Relaxed structures from a DFT study of COS adsorbed on bare W(110)

They can include metastable forms and reference structures, such as a clean host or a free molecule. Learned potentials proposed many of the starting structures, and made any amorphous part.

A slab (COSW64), relaxed in r2SCAN+rVV10 with the first 32 atoms held:
67
Lattice="10.9511 0 0 -3.6504 10.3248 0 0 0 24" pbc="T T F"
W 0.913 1.291 5
W 3.65 1.291 5
W 6.388 1.291 5
W 9.126 1.291 5
W 0 3.872 5
W 2.738 3.872 5
W 5.476 3.872 5
W 8.213 3.872 5
W -0.913 6.453 5
W 1.825 6.453 5
W 4.563 6.453 5
W 7.301 6.453 5
W -1.825 9.034 5
W 0.913 9.034 5
W 3.65 9.034 5
W 6.388 9.034 5
W 0 0 7.235
W 2.738 0 7.235
W 5.476 0 7.235
W 8.213 0 7.235
W -0.913 2.581 7.235
W 1.825 2.581 7.235
W 4.563 2.581 7.235
W 7.301 2.581 7.235
W -1.825 5.162 7.235
W 0.913 5.162 7.235
W 3.65 5.162 7.235
W 6.388 5.162 7.235
W -2.738 7.744 7.235
W 0 7.744 7.235
W 2.738 7.744 7.235
W 5.476 7.744 7.235
W 7.314 6.477 9.448
W 0.913 1.294 9.482
W 3.646 1.284 9.47
W 6.383 1.301 9.496
W 9.125 1.294 9.47
W 0 3.869 9.474
W 2.747 3.863 9.497
W 5.473 3.87 9.511
W 8.206 3.878 9.486
W -0.913 6.454 9.475
W 1.825 6.451 9.469
W 4.575 6.459 9.47
W -1.822 9.037 9.482
W 0.915 9.035 9.477
W 3.651 9.035 9.463
W 6.391 9.04 9.474
W 10.033 2.582 11.642
W 9.109 5.149 11.636
W 0.883 5.155 11.639
W -0.014 7.734 11.636
W 2.732 7.734 11.634
W 5.47 7.728 11.624
W 8.198 7.727 11.628
W -0.916 10.314 11.627
W 1.817 10.284 11.617
W 4.555 10.309 11.63
W 7.3 10.323 11.634
W 7.381 2.512 11.719
W 1.827 2.578 11.65
W 4.571 2.568 11.746
W 3.561 5.24 11.689
W 6.383 5.163 11.712
C 5.66 3.867 13.199
O 6.131 2.595 13.406
S 3.909 3.959 13.732

A slab (COSW64), relaxed in r2SCAN+rVV10 with the first 32 atoms held:
67
Lattice="10.9511 0 0 -3.6504 10.3248 0 0 0 24" pbc="T T F"
W 0.913 1.291 5
W 3.65 1.291 5
W 6.388 1.291 5
W 9.126 1.291 5
W 0 3.872 5
W 2.738 3.872 5
W 5.476 3.872 5
W 8.213 3.872 5
W -0.913 6.453 5
W 1.825 6.453 5
W 4.563 6.453 5
W 7.301 6.453 5
W -1.825 9.034 5
W 0.913 9.034 5
W 3.65 9.034 5
W 6.388 9.034 5
W 0 0 7.235
W 2.738 0 7.235
W 5.476 0 7.235
W 8.213 0 7.235
W -0.913 2.581 7.235
W 1.825 2.581 7.235
W 4.563 2.581 7.235
W 7.301 2.581 7.235
W -1.825 5.162 7.235
W 0.913 5.162 7.235
W 3.65 5.162 7.235
W 6.388 5.162 7.235
W -2.738 7.744 7.235
W 0 7.744 7.235
W 2.738 7.744 7.235
W 5.476 7.744 7.235
W 6.406 9.054 9.448
W 0.914 1.294 9.482
W 3.654 1.292 9.482
W 6.386 1.29 9.474
W 9.127 1.291 9.475
W 0 3.874 9.477
W 2.733 3.866 9.47
W 5.464 3.877 9.497
W 8.211 3.871 9.469
W 4.563 6.45 9.511
W -0.912 6.454 9.463
W 1.837 6.452 9.496
W 7.302 6.466 9.47
W -1.821 9.039 9.474
W 0.916 9.035 9.47
W 3.659 9.029 9.486
W 1.816 2.574 11.627
W 7.304 2.551 11.639
W 10.034 2.565 11.636
W 0.877 5.141 11.617
W 9.119 5.154 11.634
W -0.012 7.731 11.63
W 8.2 7.733 11.624
W -0.914 10.324 11.634
W 1.828 10.32 11.642
W 4.556 10.305 11.637
W 7.291 10.305 11.628
W 4.559 2.582 11.651
W 6.492 5.105 11.688
W 3.635 5.166 11.746
W 5.477 7.739 11.713
W 2.645 7.797 11.719
C 4.495 6.627 13.199
O 3.139 6.646 13.408
S 5.167 5.005 13.73

A slab (COSW64), relaxed in r2SCAN+rVV10 with the first 32 atoms held:
67
Lattice="10.9511 0 0 -3.6504 10.3248 0 0 0 24" pbc="T T F"
W 0.913 1.291 5
W 3.65 1.291 5
W 6.388 1.291 5
W 9.126 1.291 5
W 0 3.872 5
W 2.738 3.872 5
W 5.476 3.872 5
W 8.213 3.872 5
W -0.913 6.453 5
W 1.825 6.453 5
W 4.563 6.453 5
W 7.301 6.453 5
W -1.825 9.034 5
W 0.913 9.034 5
W 3.65 9.034 5
W 6.388 9.034 5
W 0 0 7.235
W 2.738 0 7.235
W 5.476 0 7.235
W 8.213 0 7.235
W -0.913 2.581 7.235
W 1.825 2.581 7.235
W 4.563 2.581 7.235
W 7.301 2.581 7.235
W -1.825 5.162 7.235
W 0.913 5.162 7.235
W 3.65 5.162 7.235
W 6.388 5.162 7.235
W -2.738 7.744 7.235
W 0 7.744 7.235
W 2.738 7.744 7.235
W 5.476 7.744 7.235
W 6.409 9.072 9.428
W 0.915 1.299 9.48
W 3.656 1.281 9.481
W 6.392 1.286 9.476
W 9.121 1.301 9.476
W -0.012 3.874 9.476
W 2.727 3.853 9.455
W 5.461 3.868 9.477
W 8.188 3.886 9.491
W 1.839 6.446 9.491
W 4.571 6.442 9.499
W -0.91 6.451 9.468
W 7.293 6.468 9.476
W -1.813 9.035 9.478
W 0.931 9.024 9.482
W 3.666 9.025 9.496
W 0 0.007 11.62
W 8.212 0.018 11.645
W 1.822 2.575 11.625
W 4.551 2.571 11.623
W 7.293 2.579 11.645
W 10.034 2.573 11.642
W 0.861 5.136 11.622
W 9.11 5.168 11.636
W 0.03 7.718 11.636
W -2.722 7.76 11.614
W -0.902 10.316 11.64
W 1.842 10.297 11.642
W 3.599 5.1 11.671
W 2.714 7.723 11.724
W 5.55 7.825 11.657
W 6.383 5.14 11.803
C 4.958 6.516 13.162
O 3.561 6.415 13.293
S 5.954 5.443 14.137

A slab (COSW64), relaxed in r2SCAN+rVV10 with the first 32 atoms held:
67
Lattice="10.9511 0 0 -3.6504 10.3248 0 0 0 24" pbc="T T F"
W 0.913 1.291 5
W 3.65 1.291 5
W 6.388 1.291 5
W 9.126 1.291 5
W 0 3.872 5
W 2.738 3.872 5
W 5.476 3.872 5
W 8.213 3.872 5
W -0.913 6.453 5
W 1.825 6.453 5
W 4.563 6.453 5
W 7.301 6.453 5
W -1.825 9.034 5
W 0.913 9.034 5
W 3.65 9.034 5
W 6.388 9.034 5
W 0 0 7.235
W 2.738 0 7.235
W 5.476 0 7.235
W 8.213 0 7.235
W -0.913 2.581 7.235
W 1.825 2.581 7.235
W 4.563 2.581 7.235
W 7.301 2.581 7.235
W -1.825 5.162 7.235
W 0.913 5.162 7.235
W 3.65 5.162 7.235
W 6.388 5.162 7.235
W -2.738 7.744 7.235
W 0 7.744 7.235
W 2.738 7.744 7.235
W 5.476 7.744 7.235
W 3.64 1.269 9.445
W 7.318 6.47 9.445
W 0.902 1.291 9.481
W 6.378 1.297 9.491
W 9.111 1.301 9.49
W -0.004 3.877 9.48
W 2.747 3.853 9.481
W 5.468 3.877 9.492
W 8.204 3.879 9.491
W 1.85 6.436 9.492
W -0.903 6.453 9.472
W 4.584 6.451 9.481
W -1.825 9.034 9.477
W 0.916 9.025 9.473
W 3.644 9.036 9.48
W 6.385 9.044 9.481
W 8.19 0.026 11.641
W 10.945 0.005 11.648
W 1.819 2.551 11.621
W 10.006 2.594 11.641
W 0.912 5.144 11.64
W -1.812 5.17 11.634
W -2.735 7.749 11.627
W 0 7.744 11.629
W 2.755 7.751 11.64
W 5.502 7.759 11.621
W -0.917 10.321 11.627
W 1.822 10.31 11.634
W 4.513 2.502 11.656
W 7.292 2.587 11.706
W 6.447 5.237 11.656
W 3.66 5.156 11.802
S 5.462 3.881 13.366
C 2.674 5.859 13.409
O 2.239 6.173 14.453

A slab (COSW64), relaxed in rev-vdW-DF2 with the first 32 atoms held:
67
Lattice="10.9873 0 0 -3.6624 10.3589 0 0 0 24.0792" pbc="T T F"
W 0.916 1.295 5.016
W 3.662 1.295 5.016
W 6.409 1.295 5.016
W 9.156 1.295 5.016
W 0 3.885 5.016
W 2.747 3.885 5.016
W 5.494 3.885 5.016
W 8.24 3.885 5.016
W -0.916 6.474 5.016
W 1.831 6.474 5.016
W 4.578 6.474 5.016
W 7.325 6.474 5.016
W -1.831 9.064 5.016
W 0.916 9.064 5.016
W 3.662 9.064 5.016
W 6.409 9.064 5.016
W 0 0 7.259
W 2.747 0 7.259
W 5.494 0 7.259
W 8.24 0 7.259
W -0.916 2.59 7.259
W 1.831 2.59 7.259
W 4.578 2.59 7.259
W 7.325 2.59 7.259
W -1.831 5.179 7.259
W 0.916 5.179 7.259
W 3.662 5.179 7.259
W 6.409 5.179 7.259
W -2.747 7.77 7.259
W 0 7.77 7.259
W 2.747 7.77 7.259
W 5.494 7.77 7.259
W 0.915 1.298 9.509
W 3.659 1.288 9.498
W 6.403 1.307 9.525
W 9.155 1.298 9.498
W 0 3.882 9.5
W 2.757 3.875 9.524
W 5.49 3.882 9.538
W 8.232 3.89 9.514
W -0.916 6.474 9.502
W 1.832 6.472 9.497
W 4.589 6.479 9.498
W 7.338 6.499 9.472
W -1.828 9.067 9.51
W 0.917 9.064 9.504
W 3.663 9.064 9.492
W 6.411 9.068 9.501
W 1.817 10.318 11.648
W 7.412 2.511 11.746
W 1.83 2.58 11.675
W 10.066 2.591 11.675
W 0.885 5.171 11.672
W 6.404 5.179 11.739
W 9.14 5.17 11.669
W 3.565 5.259 11.718
W -0.011 7.76 11.67
W 2.742 7.761 11.669
W 5.492 7.754 11.657
W 8.226 7.755 11.659
W -0.919 10.35 11.662
W 4.571 10.34 11.663
W 7.323 10.358 11.668
W 4.59 2.582 11.787
C 5.694 3.889 13.237
O 6.17 2.613 13.452
S 3.942 3.985 13.778

A slab (COSW64), relaxed in vdW-DF2 with the first 32 atoms held:
67
Lattice="11.2424 0 0 -3.7475 10.5994 0 0 0 24.6384" pbc="T T F"
W 0.937 1.325 5.133
W 3.747 1.325 5.133
W 6.558 1.325 5.133
W 9.369 1.325 5.133
W 0 3.975 5.133
W 2.811 3.975 5.133
W 5.622 3.975 5.133
W 8.431 3.975 5.133
W -0.937 6.625 5.133
W 1.873 6.625 5.133
W 4.684 6.625 5.133
W 7.495 6.625 5.133
W -1.874 9.274 5.133
W 0.937 9.274 5.133
W 3.747 9.274 5.133
W 6.558 9.274 5.133
W 0 0 7.427
W 2.811 0 7.427
W 5.622 0 7.427
W 8.431 0 7.427
W -0.937 2.65 7.427
W 1.873 2.65 7.427
W 4.684 2.65 7.427
W 7.495 2.65 7.427
W -1.874 5.299 7.427
W 0.937 5.299 7.427
W 3.747 5.299 7.427
W 6.558 5.299 7.427
W -2.811 7.95 7.427
W 0 7.95 7.427
W 2.811 7.95 7.427
W 5.622 7.95 7.427
W 0.937 1.328 9.732
W 3.746 1.319 9.723
W 9.368 1.327 9.717
W -0.001 3.973 9.72
W 8.421 3.979 9.741
W -0.938 6.625 9.725
W 1.876 6.622 9.72
W 4.695 6.625 9.729
W 7.511 6.654 9.689
W -1.869 9.28 9.733
W 0.939 9.275 9.729
W 3.748 9.274 9.715
W 6.56 9.278 9.723
W 6.55 1.338 9.753
W 2.824 3.967 9.752
W 5.617 3.972 9.774
W 1.866 2.629 11.934
W 10.297 2.65 11.948
W 0.908 5.286 11.944
W 9.347 5.295 11.94
W -0.012 7.94 11.943
W 2.808 7.939 11.943
W 5.625 7.927 11.931
W 8.42 7.938 11.933
W -0.941 10.59 11.938
W 1.849 10.563 11.921
W 4.673 10.579 11.937
W 7.489 10.594 11.941
W 7.609 2.552 12.024
W 6.564 5.317 12.023
W 3.626 5.385 12.015
W 4.685 2.649 12.083
C 5.861 4.016 13.555
O 6.369 2.747 13.771
S 4.125 4.124 14.15

A slab (COSW64), relaxed in rev-vdW-DF2 with the first 32 atoms held:
67
Lattice="10.9873 0 0 -3.6624 10.3589 0 0 0 24.0792" pbc="T T F"
W 0.916 1.295 5.016
W 3.662 1.295 5.016
W 6.409 1.295 5.016
W 9.156 1.295 5.016
W 0 3.885 5.016
W 2.747 3.885 5.016
W 5.494 3.885 5.016
W 8.24 3.885 5.016
W -0.916 6.474 5.016
W 1.831 6.474 5.016
W 4.578 6.474 5.016
W 7.325 6.474 5.016
W -1.831 9.064 5.016
W 0.916 9.064 5.016
W 3.662 9.064 5.016
W 6.409 9.064 5.016
W 0 0 7.259
W 2.747 0 7.259
W 5.494 0 7.259
W 8.24 0 7.259
W -0.916 2.59 7.259
W 1.831 2.59 7.259
W 4.578 2.59 7.259
W 7.325 2.59 7.259
W -1.831 5.179 7.259
W 0.916 5.179 7.259
W 3.662 5.179 7.259
W 6.409 5.179 7.259
W -2.747 7.77 7.259
W 0 7.77 7.259
W 2.747 7.77 7.259
W 5.494 7.77 7.259
W 0.927 1.285 9.511
W 3.68 1.28 9.517
W 6.431 1.315 9.461
W 9.161 1.3 9.503
W -0.004 3.882 9.508
W 2.734 3.861 9.475
W 5.479 3.894 9.521
W 8.23 3.898 9.516
W -0.916 6.463 9.494
W 1.829 6.471 9.522
W 4.566 6.48 9.518
W 7.312 6.484 9.522
W 0.923 9.05 9.504
W -1.818 9.063 9.521
W 3.668 9.067 9.52
W 6.422 9.081 9.47
W 5.52 0.003 11.704
W 8.258 0.008 11.663
W -0.911 2.59 11.672
W 1.842 2.561 11.661
W 4.574 2.591 11.664
W 7.307 2.593 11.653
W 3.615 5.117 11.694
W 0.893 5.177 11.668
W 6.422 5.159 11.72
W 9.134 5.184 11.669
W 0.022 7.719 11.719
W 5.522 7.82 11.696
W 8.215 7.765 11.65
W 7.299 10.349 11.665
W -0.984 10.354 11.745
W 2.751 7.756 11.754
C 0.739 9.443 13.045
S 4.33 6.635 13.429
O -0.336 8.995 13.598

A slab (COSW64), relaxed in vdW-DF2 with the first 32 atoms held:
67
Lattice="11.2424 0 0 -3.7475 10.5994 0 0 0 24.6384" pbc="T T F"
W 0.937 1.325 5.133
W 3.747 1.325 5.133
W 6.558 1.325 5.133
W 9.369 1.325 5.133
W 0 3.975 5.133
W 2.811 3.975 5.133
W 5.622 3.975 5.133
W 8.431 3.975 5.133
W -0.937 6.625 5.133
W 1.873 6.625 5.133
W 4.684 6.625 5.133
W 7.495 6.625 5.133
W -1.874 9.274 5.133
W 0.937 9.274 5.133
W 3.747 9.274 5.133
W 6.558 9.274 5.133
W 0 0 7.427
W 2.811 0 7.427
W 5.622 0 7.427
W 8.431 0 7.427
W -0.937 2.65 7.427
W 1.873 2.65 7.427
W 4.684 2.65 7.427
W 7.495 2.65 7.427
W -1.874 5.299 7.427
W 0.937 5.299 7.427
W 3.747 5.299 7.427
W 6.558 5.299 7.427
W -2.811 7.95 7.427
W 0 7.95 7.427
W 2.811 7.95 7.427
W 5.622 7.95 7.427
W 0.941 1.325 9.73
W 3.765 1.309 9.738
W 6.565 1.334 9.708
W 9.374 1.325 9.731
W -0.003 3.975 9.735
W 2.81 3.955 9.706
W 5.607 3.982 9.741
W 8.424 3.98 9.734
W -0.937 6.625 9.727
W 1.885 6.61 9.738
W 4.677 6.631 9.75
W 7.487 6.632 9.743
W -1.874 9.277 9.728
W 0.936 9.259 9.708
W 3.745 9.278 9.75
W 6.573 9.285 9.705
W 8.463 0.017 11.931
W 1.882 2.649 11.937
W 4.674 2.662 11.946
W 7.492 2.66 11.93
W 0.926 5.287 11.933
W 0.002 7.933 11.927
W 8.425 7.954 11.947
W -3.738 10.597 11.942
W -0.94 10.594 11.948
W -0.924 2.646 11.95
W 3.732 5.239 11.995
W -1.876 5.309 11.955
W 6.613 5.264 11.967
W 2.758 7.965 11.994
W 5.673 7.989 11.991
W 1.892 10.594 12.049
S 4.246 6.943 13.749
C 2.006 10.578 14.123
O 2.071 10.564 15.282
